Relaxed structures: Fm-3m CaTe(100) on F-43m BN(110)

4 cells of CaTe(100) on 9 of BN(110), with [001] along [1-11]; the film is strained by +4.3% and −1.7% in the plane and −0.2% along its normal. The learned potential PET-MAD placed the film on the substrate, for up to three pairs of terminations. DFT then relaxed up to 6 Å on each side of the interface, with the rest of the substrate held and the rest of the film rigid, and the same atoms of each slab alone.

The interface (99 B, 24 Ca, 99 N and 24 Te atoms), relaxed in r2SCAN+rVV10:
246
Lattice="-5.1061 3.6106 0 -7.6592 -10.8317 0 0 0 44.8" pbc="T T F"
N -11.489 -8.067 6.576
N -8.936 -8.067 6.576
N -6.383 -8.067 6.576
N -8.936 -4.456 6.576
N -6.383 -4.456 6.576
N -3.83 -4.456 6.576
N -6.383 -0.846 6.576
N -3.83 -0.846 6.576
N -1.277 -0.846 6.576
B -10.213 -7.411 6.795
B -7.66 -7.411 6.795
B -10.213 -3.8 6.795
B -7.66 -3.8 6.795
B -5.107 -3.8 6.795
B -7.66 -0.19 6.795
B -5.107 -0.19 6.795
B -2.554 -0.19 6.795
B -5.107 3.421 6.795
N -7.659 -9.908 7.817
B -8.936 -9.031 7.799
N -10.213 -6.298 7.817
N -7.659 -6.298 7.817
N -5.106 -6.298 7.817
B -11.489 -5.42 7.799
B -8.936 -5.42 7.799
B -6.383 -5.42 7.799
N -7.659 -2.687 7.817
N -5.106 -2.687 7.817
N -2.553 -2.687 7.817
B -8.936 -1.809 7.799
B -6.383 -1.809 7.799
B -3.83 -1.809 7.799
N -5.106 0.923 7.817
N -2.553 0.923 7.817
B -6.383 1.801 7.799
B -3.83 1.801 7.799
N -8.936 -8.125 9.124
N -6.383 -8.125 9.124
B -10.212 -7.225 9.14
B -7.659 -7.225 9.14
N -8.936 -4.515 9.124
N -6.383 -4.515 9.124
N -3.83 -4.515 9.124
B -10.212 -3.614 9.14
B -7.659 -3.614 9.14
B -5.106 -3.614 9.14
N -6.383 -0.904 9.124
N -3.83 -0.904 9.124
N -1.277 -0.904 9.124
B -7.659 -0.004 9.14
B -5.106 -0.004 9.14
B -2.553 -0.004 9.14
N -3.83 2.706 9.124
B -5.106 3.607 9.14
N -7.659 -9.929 10.392
B -8.936 -9.026 10.392
B -6.383 -9.026 10.392
N -10.212 -6.318 10.392
N -7.659 -6.319 10.392
N -5.106 -6.318 10.392
B -8.936 -5.416 10.392
B -6.383 -5.416 10.392
B -3.83 -5.416 10.392
N -7.659 -2.708 10.392
N -5.106 -2.708 10.392
N -2.553 -2.708 10.392
B -6.383 -1.805 10.392
B -3.83 -1.805 10.392
B -1.277 -1.805 10.392
N -5.106 0.903 10.392
N -2.553 0.903 10.392
B -3.83 1.805 10.392
N -8.936 -8.124 11.669
N -6.383 -8.124 11.669
B -10.212 -7.221 11.669
B -7.659 -7.221 11.669
B -5.106 -7.221 11.669
N -8.936 -4.513 11.669
N -6.383 -4.513 11.669
N -3.83 -4.513 11.669
B -7.659 -3.611 11.669
B -5.106 -3.611 11.669
B -2.553 -3.611 11.669
N -6.383 -0.903 11.669
N -3.83 -0.903 11.669
N -1.276 -0.903 11.669
B -5.106 0 11.669
B -2.553 0 11.669
B 0 0 11.669
N -3.83 2.708 11.669
N -7.659 -9.929 12.945
B -8.936 -9.026 12.945
B -6.383 -9.026 12.945
N -10.212 -6.318 12.945
N -7.659 -6.319 12.945
N -5.106 -6.318 12.945
B -8.936 -5.416 12.945
B -6.383 -5.416 12.945
B -3.83 -5.416 12.945
N -7.659 -2.708 12.945
N -5.106 -2.708 12.945
N -2.553 -2.708 12.945
B -6.383 -1.805 12.945
B -3.83 -1.805 12.945
B -1.277 -1.805 12.945
N -5.106 0.903 12.945
N -2.553 0.903 12.945
B -3.83 1.805 12.945
N -8.936 -8.124 14.222
N -6.383 -8.124 14.222
B -10.212 -7.221 14.222
B -7.659 -7.221 14.222
B -5.106 -7.221 14.222
N -8.936 -4.513 14.222
N -6.383 -4.513 14.222
N -3.83 -4.513 14.222
B -7.659 -3.611 14.222
B -5.106 -3.611 14.222
B -2.553 -3.611 14.222
N -6.383 -0.903 14.222
N -3.83 -0.903 14.222
N -1.276 -0.903 14.222
B -5.106 0 14.222
B -2.553 0 14.222
B 0 0 14.222
N -3.83 2.708 14.222
N -7.659 -9.929 15.498
B -8.936 -9.026 15.498
B -6.383 -9.026 15.498
N -10.212 -6.318 15.498
N -7.659 -6.319 15.498
N -5.106 -6.318 15.498
B -8.936 -5.416 15.498
B -6.383 -5.416 15.498
B -3.83 -5.416 15.498
N -7.659 -2.708 15.498
N -5.106 -2.708 15.498
N -2.553 -2.708 15.498
B -6.383 -1.805 15.498
B -3.83 -1.805 15.498
B -1.276 -1.805 15.498
N -5.106 0.903 15.498
N -2.553 0.903 15.498
B -3.83 1.805 15.498
N -8.938 -8.126 16.747
B -10.215 -7.228 16.743
B -7.656 -7.228 16.743
B -5.111 3.601 16.748
N -6.381 -8.126 16.758
N -8.932 -4.516 16.753
N -6.373 -4.516 16.776
N -3.823 -4.521 16.784
B -10.207 -3.615 16.757
B -7.649 -3.621 16.76
B -5.098 -3.617 16.801
N -6.38 -0.912 16.783
N -3.837 -0.908 16.787
N -1.282 -0.908 16.768
B -7.659 -0.012 16.766
B -5.111 -0.01 16.773
B -2.562 -0.01 16.753
N -3.835 2.705 16.768
N -10.216 -6.298 18.044
N -7.656 -6.311 18.046
N -7.664 -9.903 18.051
B -8.941 -9.025 18.065
N -5.096 -6.311 18.084
B -11.491 -5.421 18.072
B -8.933 -5.43 18.061
B -6.376 -5.431 18.096
N -7.646 -2.716 18.089
N -5.099 -2.713 18.139
N -2.556 -2.691 18.098
B -8.921 -1.824 18.117
B -6.368 -1.837 18.127
B -3.839 -1.823 18.135
B -1.283 -1.81 18.108
N -5.111 0.927 18.1
N -2.561 0.938 18.061
B -3.838 1.806 18.1
B -10.206 -7.387 19.064
B -7.664 -7.413 19.063
B -10.21 -3.809 19.121
B -7.661 -3.845 19.105
B -7.654 -0.195 19.108
B -2.546 -0.146 19.081
B -5.113 3.459 19.087
B -5.109 -0.143 19.182
N -8.943 -8.059 19.252
N -6.394 -8.082 19.302
N -11.489 -8.027 19.326
N -8.939 -4.504 19.272
N -6.407 -4.534 19.349
N -6.382 -0.852 19.341
N -1.282 -0.811 19.295
N -3.788 -4.511 19.358
B -5.105 -3.767 19.371
N -3.81 -0.808 19.364
Te -5.112 -3.089 21.879
Ca -7.692 -1.352 22.011
Ca -3.08 -0.584 22.196
Te -5.642 1.188 22.223
Ca -7.023 -5.815 22.27
Te -8.856 -8.716 22.374
Ca -11.43 -6.925 22.397
Te -9.592 -4.006 22.373
Te -7.621 -1.412 25.303
Ca -8.88 -8.686 25.445
Te -6.99 -5.875 25.405
Ca -9.549 -4.081 25.44
Ca -5.07 -3.222 25.373
Te -3.142 -0.602 25.378
Ca -5.682 1.22 25.377
Te -11.427 -6.873 25.462
Te -8.887 -8.658 28.563
Ca -11.44 -6.853 28.563
Ca -6.972 -5.95 28.563
Te -9.525 -4.145 28.563
Te -5.058 -3.242 28.563
Ca -7.611 -1.437 28.563
Ca -3.143 -0.534 28.563
Te -5.696 1.271 28.563
Ca -8.887 -8.658 31.736
Te -11.44 -6.853 31.736
Te -6.972 -5.95 31.736
Ca -9.525 -4.145 31.736
Ca -5.058 -3.242 31.736
Te -7.611 -1.437 31.736
Te -3.143 -0.534 31.736
Ca -5.696 1.271 31.736
Te -8.887 -8.661 34.878
Ca -11.433 -6.848 34.93
Ca -6.965 -5.945 34.93
Te -9.526 -4.148 34.878
Te -5.058 -3.245 34.878
Ca -7.603 -1.432 34.93
Ca -3.135 -0.529 34.93
Te -5.696 1.268 34.878
Ca -8.884 -8.661 37.959
Ca -9.522 -4.148 37.959
Ca -5.054 -3.246 37.959
Ca -5.693 1.268 37.959
Te -11.44 -6.858 38.121
Te -6.972 -5.955 38.121
Te -7.61 -1.442 38.121
Te -3.142 -0.539 38.121

The strained slab of Fm-3m CaTe(100) alone (24 Ca and 24 Te atoms), relaxed in r2SCAN+rVV10:
48
Lattice="-5.1061 3.6106 0 -7.6592 -10.8317 0 0 0 30.24" pbc="T T F"
Te -8.814 -8.704 7.149
Te -9.452 -4.191 7.149
Te -4.984 -3.288 7.15
Te -5.619 1.222 7.149
Ca -11.362 -6.895 7.315
Ca -6.897 -5.996 7.315
Ca -7.533 -1.48 7.314
Ca -3.064 -0.582 7.315
Ca -8.812 -8.702 10.337
Ca -9.449 -4.186 10.338
Ca -4.982 -3.285 10.338
Ca -5.619 1.229 10.337
Te -11.367 -6.897 10.392
Te -6.899 -5.995 10.392
Te -7.538 -1.482 10.392
Te -3.07 -0.58 10.392
Te -8.813 -8.7 13.533
Ca -11.366 -6.895 13.533
Ca -6.898 -5.992 13.533
Te -9.451 -4.187 13.533
Te -4.984 -3.284 13.533
Ca -7.537 -1.479 13.533
Ca -3.069 -0.576 13.533
Te -5.622 1.229 13.533
Ca -8.813 -8.7 16.706
Te -11.366 -6.895 16.706
Te -6.898 -5.992 16.706
Ca -9.451 -4.187 16.706
Ca -4.984 -3.284 16.706
Te -7.537 -1.479 16.706
Te -3.069 -0.576 16.706
Ca -5.622 1.229 16.706
Te -8.813 -8.703 19.848
Te -9.452 -4.19 19.848
Te -4.984 -3.287 19.848
Te -5.622 1.226 19.848
Ca -11.359 -6.89 19.9
Ca -6.891 -5.987 19.9
Ca -7.529 -1.474 19.9
Ca -3.061 -0.571 19.9
Ca -8.81 -8.704 22.929
Ca -9.448 -4.19 22.929
Ca -4.98 -3.288 22.929
Ca -5.619 1.225 22.929
Te -11.366 -6.9 23.091
Te -6.898 -5.997 23.091
Te -7.536 -1.484 23.091
Te -3.068 -0.581 23.091
